Relaxed surfaces of InNb3O9 (P21/m)

Miller indices refer to the conventional cell with roughly a = 5.1 Å, b = 7.3 Å, c = 8.2 Å, beta = 91.9°. A slab's termination, or an adsorbate's site, needn't be the most stable one. Unless it was free, the lattice is the bulk crystal's, which may come from another functional.

A (10-2) slab (8 In, 24 Nb and 72 O atoms), relaxed in r2SCAN+rVV10 with the first 42 atoms held:
104
Lattice="7.3696 0 0 0 12.8999 0 0 0 27.2752" pbc="T T F"
In 5.527 6.662 11.525
O 5.527 12.582 11.49
O 0.47 10.999 11.692
O 3.215 10.999 11.692
Nb 3.757 3.586 11.75
Nb 7.298 3.586 11.75
O 5.527 4.458 11.95
Nb 0 0 12.012
Nb 3.685 0 12.012
O 1.842 8.442 12.074
O 4.155 1.901 12.331
O 6.9 1.901 12.331
Nb 0.072 9.314 12.273
Nb 3.613 9.314 12.273
O 1.842 0.318 12.533
In 1.842 6.238 12.498
O 5.527 9.748 12.765
O 4.081 7.293 13.043
O 6.974 7.293 13.043
O 0.519 4.454 13.381
O 3.166 4.454 13.381
O 4.204 12.373 13.894
O 6.85 12.373 13.894
O 0.396 9.534 14.232
O 3.289 9.534 14.232
O 1.842 7.078 14.51
O 5.527 3.609 14.742
In 5.527 10.589 14.777
O 0.47 2.026 14.944
O 3.215 2.026 14.944
Nb 3.757 7.513 15.002
Nb 7.298 7.513 15.002
O 5.527 8.384 15.202
Nb 0 3.926 15.264
Nb 3.685 3.926 15.264
O 1.842 12.369 15.326
Nb 0.072 0.34 15.525
Nb 3.613 0.34 15.525
O 4.155 5.827 15.583
O 6.9 5.827 15.583
O 1.842 4.244 15.785
In 1.842 10.164 15.75
O 4.265 4.531 7.529
O 6.789 4.531 7.529
O 1.842 12.635 7.582
O 5.527 0.149 7.938
O 0.153 1.82 7.909
O 3.532 1.82 7.909
O 5.527 8.807 8.11
In 5.527 2.882 8.231
O 0.373 7.241 8.153
O 3.312 7.241 8.153
O 3.842 10.861 8.319
O 7.212 10.861 8.319
Nb 0.065 12.778 8.322
Nb 3.62 12.778 8.322
O 1.842 4.766 8.753
Nb 3.74 8.98 8.802
Nb 7.314 8.98 8.802
Nb 0.005 5.505 8.9
Nb 3.68 5.505 8.9
In 1.842 2.673 8.969
O 1.842 9.266 9.063
O 5.527 6.051 9.508
O 4.096 3.506 9.841
O 6.959 3.506 9.841
O 0.415 0.252 10.087
O 3.269 0.252 10.087
O 4.228 8.537 10.586
O 6.827 8.537 10.586
O 0.351 5.69 10.998
O 3.333 5.69 10.998
O 1.842 3.136 11.157
O 5.527 0.791 16.118
O 4.036 11.136 16.277
O 7.018 11.136 16.277
O 0.543 8.289 16.689
O 3.142 8.289 16.689
O 4.1 3.675 17.189
O 6.954 3.675 17.189
O 0.411 0.42 17.435
O 3.274 0.42 17.435
O 1.842 10.776 17.768
O 5.527 7.561 18.212
In 5.527 1.254 18.307
Nb 3.69 11.321 18.376
Nb 7.364 11.321 18.376
Nb 0.056 7.846 18.473
Nb 3.629 7.846 18.473
O 5.527 12.06 18.523
In 1.842 1.044 19.044
Nb 3.749 4.049 18.953
Nb 7.305 4.049 18.953
O 0.157 5.966 18.956
O 3.528 5.966 18.956
O 4.057 9.586 19.123
O 6.997 9.586 19.123
O 1.842 8.019 19.165
O 1.842 3.777 19.337
O 3.838 2.107 19.367
O 7.217 2.107 19.367
O 5.527 4.192 19.694
O 0.58 12.295 19.746
O 3.105 12.295 19.746

A (102) slab (8 In, 24 Nb and 72 O atoms), relaxed in r2SCAN+rVV10 with the first 46 atoms held:
104
Lattice="7.3696 0 0 0 13.3072 0 0 0 26.9612" pbc="T T F"
O 4.204 3.565 10.992
O 6.85 3.565 10.992
O 0.396 13.133 11.298
O 3.289 13.133 11.298
Nb 0.072 1.788 11.496
Nb 3.613 1.788 11.496
In 1.842 11.516 11.594
O 5.527 5.871 11.704
O 5.527 1.215 11.817
Nb 0 5.294 11.904
Nb 3.685 5.294 11.904
O 1.842 9.372 11.991
O 1.842 4.717 12.105
In 5.527 12.379 12.215
Nb 3.757 8.8 12.313
Nb 7.298 8.8 12.313
O 4.081 10.762 12.511
O 6.974 10.762 12.511
O 0.519 7.023 12.817
O 3.166 7.023 12.817
O 5.527 8.421 13.122
O 0.47 2 13.266
O 3.215 2 13.266
O 4.155 4.581 13.695
O 6.9 4.581 13.695
O 1.842 11.467 13.839
O 4.204 12.865 14.145
O 6.85 12.865 14.145
O 0.396 9.126 14.451
O 3.289 9.126 14.451
Nb 0.072 11.088 14.649
Nb 3.613 11.088 14.649
In 1.842 7.509 14.747
O 5.527 1.864 14.856
O 5.527 10.516 14.97
Nb 0 1.287 15.057
Nb 3.685 1.287 15.057
O 1.842 5.366 15.144
O 1.842 0.71 15.257
In 5.527 8.372 15.367
Nb 3.757 4.793 15.465
Nb 7.298 4.793 15.465
O 4.081 6.755 15.663
O 6.974 6.755 15.663
O 0.519 3.016 15.969
O 3.166 3.016 15.969
O 1.842 5.721 7.535
O 3.886 11.583 7.77
O 7.168 11.583 7.77
O 3.758 7.717 7.989
O 7.296 7.717 7.989
O 1.842 9.556 8.09
O 0.136 3.757 8.227
O 3.549 3.757 8.227
O 5.527 5.417 8.19
Nb 0.093 5.891 8.324
Nb 3.592 5.891 8.324
O 5.527 9.659 8.257
In 1.842 2.545 8.648
O 1.842 0.208 8.707
Nb 0.005 9.635 8.686
Nb 3.68 9.635 8.686
In 5.527 3.113 9.034
Nb 3.698 12.746 9.181
Nb 7.356 12.746 9.181
O 4.111 1.394 9.335
O 6.943 1.394 9.335
O 5.527 12.41 9.939
O 0.561 11.035 9.974
O 3.124 11.035 9.974
O 0.419 5.999 10.104
O 3.266 5.999 10.104
O 4.037 8.765 10.468
O 7.018 8.765 10.468
O 1.842 2.213 10.745
O 5.527 4.368 16.216
O 0.352 11.123 16.493
O 3.333 11.123 16.493
O 4.104 0.582 16.857
O 6.95 0.582 16.857
O 1.842 7.478 17.023
O 4.246 8.853 16.987
O 6.809 8.853 16.987
O 0.426 5.187 17.626
O 3.259 5.187 17.626
Nb 0.014 7.142 17.781
Nb 3.671 7.142 17.781
In 1.842 3.468 17.927
In 5.527 4.036 18.313
O 5.527 6.372 18.254
Nb 3.69 10.253 18.275
Nb 7.365 10.253 18.275
Nb 3.778 0.69 18.637
Nb 7.277 0.69 18.637
O 3.821 2.824 18.734
O 7.234 2.824 18.734
O 1.842 10.229 18.705
O 1.842 1.164 18.771
O 5.527 10.332 18.871
O 0.074 12.171 18.972
O 3.611 12.171 18.972
O 0.201 8.305 19.191
O 3.484 8.305 19.191
O 5.527 0.86 19.427

A (001) slab (4 In, 12 Nb and 36 O atoms), relaxed in r2SCAN+rVV10 with the first 22 atoms held:
52
Lattice="5.0982 0 0 0 7.3696 0 0 0 30.7236" pbc="T T F"
O 1.406 4.155 12.214
O 1.406 6.9 12.214
O 4.042 0.519 13.034
O 4.042 3.166 13.034
Nb 2.333 3.757 13.736
Nb 2.333 7.298 13.736
O 1.685 1.842 13.838
O 3.132 5.527 14.139
In 4.853 1.842 14.851
O 0.914 4.081 15.105
O 0.914 6.974 15.105
O 3.399 0.396 15.618
O 3.399 3.289 15.618
In 4.559 5.527 15.872
O 1.181 1.842 16.585
O 2.628 5.527 16.886
Nb 1.98 0.072 16.987
Nb 1.98 3.613 16.987
O 0.271 4.204 17.69
O 0.271 6.85 17.69
O 2.907 0.47 18.51
O 2.907 3.215 18.51
O 3.855 3.906 7.499
O 3.855 7.148 7.499
O 1.874 5.527 7.819
O 1.84 1.842 7.921
In 4.925 5.527 8.157
Nb 2.354 0.1 8.514
Nb 2.354 3.584 8.514
O 0.643 4.065 9.532
O 0.643 6.989 9.532
O 3.205 0.304 10.103
O 3.205 3.381 10.103
O 0.251 1.842 11.073
Nb 4.856 3.687 11.24
Nb 4.856 7.368 11.24
O 4.257 5.527 11.402
O 0.056 1.842 19.322
Nb 4.555 0.002 19.484
Nb 4.555 3.683 19.484
O 4.062 5.527 19.651
O 1.108 3.989 20.62
O 1.108 7.066 20.62
O 3.67 0.38 21.192
O 3.67 3.304 21.192
Nb 1.959 3.785 22.209
Nb 1.959 7.269 22.209
In 4.486 1.842 22.567
O 2.473 5.527 22.803
O 2.44 1.842 22.904
O 0.458 0.221 23.225
O 0.458 3.463 23.225

A (10-2) slab (12 In, 36 Nb and 108 O atoms), relaxed in r2SCAN+rVV10 with the first 52 atoms held:
156
Lattice="7.3696 0 0 0 12.8999 0 0 0 33.7793" pbc="T T F"
O 4.204 12.373 13.894
O 6.85 12.373 13.894
O 0.396 9.534 14.232
O 3.289 9.534 14.232
O 1.842 7.078 14.51
O 5.527 3.609 14.742
In 5.527 10.589 14.777
O 0.47 2.026 14.944
O 3.215 2.026 14.944
Nb 3.757 7.513 15.002
Nb 7.298 7.513 15.002
O 5.527 8.384 15.202
Nb 0 3.926 15.264
Nb 3.685 3.926 15.264
O 1.842 12.369 15.326
Nb 0.072 0.34 15.525
Nb 3.613 0.34 15.525
O 4.155 5.827 15.583
O 6.9 5.827 15.583
O 1.842 4.244 15.785
In 1.842 10.164 15.75
O 5.527 0.775 16.017
O 4.081 11.219 16.295
O 6.974 11.219 16.295
O 0.519 8.38 16.633
O 3.166 8.38 16.633
O 4.204 3.399 17.146
O 6.85 3.399 17.146
O 0.396 0.56 17.485
O 3.289 0.56 17.485
O 1.842 11.004 17.763
In 5.527 1.615 18.029
O 5.527 7.535 17.994
O 0.47 5.952 18.196
O 3.215 5.952 18.196
Nb 3.757 11.439 18.254
Nb 7.298 11.439 18.254
Nb 0 7.853 18.516
Nb 3.685 7.853 18.516
O 5.527 12.31 18.454
O 1.842 3.395 18.578
Nb 0.072 4.266 18.777
Nb 3.613 4.266 18.777
O 4.155 9.753 18.835
O 6.9 9.753 18.835
In 1.842 1.19 19.003
O 1.842 8.17 19.037
O 5.527 4.701 19.269
O 4.081 2.245 19.547
O 6.974 2.245 19.547
O 0.519 12.306 19.885
O 3.166 12.306 19.885
O 4.267 4.56 7.472
O 6.788 4.56 7.472
O 1.842 12.663 7.601
O 5.527 0.227 7.934
O 0.147 1.851 7.87
O 3.537 1.851 7.87
O 0.352 7.243 8.144
O 3.333 7.243 8.144
O 5.527 8.821 8.087
In 5.527 2.865 8.153
O 3.883 10.894 8.339
O 7.172 10.894 8.339
Nb 0.057 12.783 8.332
Nb 3.628 12.783 8.332
O 1.842 4.789 8.745
In 1.842 2.689 8.841
Nb 3.752 9 8.81
Nb 7.302 9 8.81
Nb 3.698 5.521 8.852
Nb 7.356 5.521 8.852
O 1.842 9.288 8.934
O 5.527 6.044 9.54
O 4.143 3.542 9.795
O 6.912 3.542 9.795
O 0.384 0.252 10.084
O 3.301 0.252 10.084
O 4.204 8.565 10.572
O 6.85 8.565 10.572
O 0.347 5.657 11.005
O 3.338 5.657 11.005
O 1.842 3.133 11.06
O 5.527 12.486 11.522
In 5.527 6.489 11.624
Nb 3.716 3.624 11.656
Nb 7.338 3.624 11.656
O 0.475 10.967 11.685
O 3.21 10.967 11.685
Nb 3.713 0.012 12.032
Nb 7.341 0.012 12.032
O 5.527 4.366 12.015
O 1.842 8.451 12.043
O 4.123 1.879 12.223
O 6.931 1.879 12.223
Nb 0.078 9.326 12.309
Nb 3.606 9.326 12.309
O 1.842 0.266 12.48
In 1.842 6.221 12.461
O 5.527 9.764 12.765
O 4.102 7.323 13.039
O 6.952 7.323 13.039
O 0.518 4.427 13.379
O 3.167 4.427 13.379
O 4.203 7.353 20.4
O 6.852 7.353 20.4
O 0.417 4.456 20.74
O 3.268 4.456 20.74
O 1.842 2.015 21.015
In 5.527 5.558 21.318
O 5.527 11.513 21.3
Nb 3.763 2.453 21.471
Nb 7.291 2.453 21.471
O 0.438 9.9 21.557
O 3.246 9.9 21.557
O 5.527 3.328 21.736
Nb 0.028 11.768 21.747
Nb 3.657 11.768 21.747
O 1.842 7.413 21.765
O 4.16 0.812 22.094
O 6.895 0.812 22.094
Nb 0.032 8.155 22.123
Nb 3.653 8.155 22.123
In 1.842 5.29 22.155
O 1.842 12.193 22.257
O 5.527 8.646 22.719
O 4.031 6.122 22.774
O 7.023 6.122 22.774
O 0.519 3.214 23.207
O 3.166 3.214 23.207
O 4.069 11.527 23.695
O 6.986 11.527 23.695
O 0.458 8.238 23.984
O 3.227 8.238 23.984
O 1.842 5.735 24.239
O 5.527 2.491 24.845
Nb 0.014 6.258 24.928
Nb 3.671 6.258 24.928
In 5.527 9.09 24.938
Nb 0.067 2.779 24.969
Nb 3.617 2.779 24.969
O 5.527 6.99 25.034
O 0.198 0.885 25.44
O 3.487 0.885 25.44
Nb 3.741 11.896 25.448
Nb 7.313 11.896 25.448
O 4.037 4.536 25.635
O 7.018 4.536 25.635
In 1.842 8.914 25.626
O 1.842 2.959 25.692
O 1.842 11.553 25.845
O 3.832 9.928 25.909
O 7.222 9.928 25.909
O 5.527 12.016 26.178
O 0.582 7.219 26.308
O 3.103 7.219 26.308

A (102) slab (12 In, 36 Nb and 108 O atoms), relaxed in r2SCAN+rVV10 with the first 52 atoms held:
156
Lattice="7.3696 0 0 0 13.3072 0 0 0 33.2662" pbc="T T F"
O 4.155 4.581 13.695
O 6.9 4.581 13.695
O 1.842 11.467 13.839
O 4.204 12.865 14.145
O 6.85 12.865 14.145
O 0.396 9.126 14.451
O 3.289 9.126 14.451
Nb 0.072 11.088 14.649
Nb 3.613 11.088 14.649
In 1.842 7.509 14.747
O 5.527 1.864 14.856
O 5.527 10.516 14.97
Nb 0 1.287 15.057
Nb 3.685 1.287 15.057
O 1.842 5.366 15.144
O 1.842 0.71 15.257
In 5.527 8.372 15.367
Nb 3.757 4.793 15.465
Nb 7.298 4.793 15.465
O 4.081 6.755 15.663
O 6.974 6.755 15.663
O 0.519 3.016 15.969
O 3.166 3.016 15.969
O 5.527 4.415 16.275
O 0.47 11.301 16.419
O 3.215 11.301 16.419
O 4.155 0.574 16.847
O 6.9 0.574 16.847
O 1.842 7.46 16.991
O 4.204 8.859 17.297
O 6.85 8.859 17.297
O 0.396 5.12 17.603
O 3.289 5.12 17.603
Nb 0.072 7.081 17.801
Nb 3.613 7.081 17.801
In 1.842 3.503 17.899
O 5.527 11.164 18.009
O 5.527 6.509 18.122
Nb 0 10.588 18.209
Nb 3.685 10.588 18.209
O 1.842 1.359 18.296
O 1.842 10.011 18.41
In 5.527 4.365 18.52
Nb 3.757 0.786 18.618
Nb 7.298 0.786 18.618
O 4.081 2.748 18.816
O 6.974 2.748 18.816
O 0.519 12.316 19.122
O 3.166 12.316 19.122
O 5.527 0.408 19.427
O 0.47 7.294 19.571
O 3.215 7.294 19.571
O 1.842 5.742 7.541
O 3.872 11.612 7.791
O 7.183 11.612 7.791
O 3.739 7.77 7.977
O 7.316 7.77 7.977
O 1.842 9.622 8.05
O 0.122 3.789 8.238
O 3.562 3.789 8.238
O 5.527 5.476 8.156
Nb 0.089 5.945 8.319
Nb 3.595 5.945 8.319
O 5.527 9.698 8.253
O 1.842 0.242 8.718
In 1.842 2.622 8.696
Nb 0.014 9.701 8.662
Nb 3.671 9.701 8.662
In 5.527 3.161 9.033
Nb 0.006 12.78 9.211
Nb 3.679 12.78 9.211
O 4.131 1.412 9.357
O 6.923 1.412 9.357
O 0.578 11.061 10.007
O 3.106 11.061 10.007
O 5.527 12.418 9.958
O 0.396 6.027 10.099
O 3.288 6.027 10.099
O 4.032 8.791 10.429
O 7.023 8.791 10.429
O 1.842 2.23 10.772
O 4.222 3.586 11
O 6.833 3.586 11
O 0.416 13.174 11.283
O 3.269 13.174 11.283
Nb 0.031 1.807 11.494
Nb 3.654 1.807 11.494
O 5.527 5.899 11.698
In 1.842 11.55 11.711
O 5.527 1.207 11.869
Nb 3.691 5.319 11.917
Nb 7.363 5.319 11.917
O 1.842 4.754 12.064
O 1.842 9.34 12.066
Nb 3.757 8.827 12.249
Nb 7.297 8.827 12.249
In 5.527 12.367 12.187
O 4.097 10.766 12.546
O 6.958 10.766 12.546
O 0.504 7.037 12.791
O 3.181 7.037 12.791
O 5.527 8.431 13.051
O 0.461 1.997 13.263
O 3.224 1.997 13.263
O 4.146 9.878 20.003
O 6.909 9.878 20.003
O 1.842 3.444 20.215
O 4.189 4.838 20.475
O 6.866 4.838 20.475
O 0.412 1.108 20.72
O 3.273 1.108 20.72
Nb 0.072 3.048 21.017
Nb 3.612 3.048 21.017
In 1.842 12.815 21.079
O 5.527 2.535 21.201
O 5.527 7.121 21.202
Nb 0.007 6.556 21.349
Nb 3.678 6.556 21.349
O 1.842 10.668 21.397
In 5.527 0.324 21.555
O 1.842 5.975 21.568
Nb 3.716 10.067 21.772
Nb 7.338 10.067 21.772
O 4.101 12.008 21.983
O 6.953 12.008 21.983
O 0.537 8.289 22.266
O 3.148 8.289 22.266
O 5.527 9.644 22.494
O 0.347 3.084 22.837
O 3.338 3.084 22.837
O 4.081 5.848 23.168
O 6.973 5.848 23.168
O 4.263 0.814 23.259
O 6.791 0.814 23.259
O 1.842 12.764 23.308
O 0.446 10.463 23.909
O 3.238 10.463 23.909
Nb 3.691 12.402 24.055
Nb 7.364 12.402 24.055
In 1.842 8.713 24.233
O 5.527 11.632 24.548
Nb 3.699 2.174 24.604
Nb 7.355 2.174 24.604
In 5.527 9.253 24.571
Nb 3.774 5.93 24.948
Nb 7.28 5.93 24.948
O 1.842 2.177 25.013
O 3.807 8.085 25.029
O 7.247 8.085 25.029
O 1.842 6.398 25.11
O 5.527 2.252 25.216
O 0.054 4.105 25.289
O 3.631 4.105 25.289
O 0.187 0.263 25.475
O 3.498 0.263 25.475
O 5.527 6.133 25.725
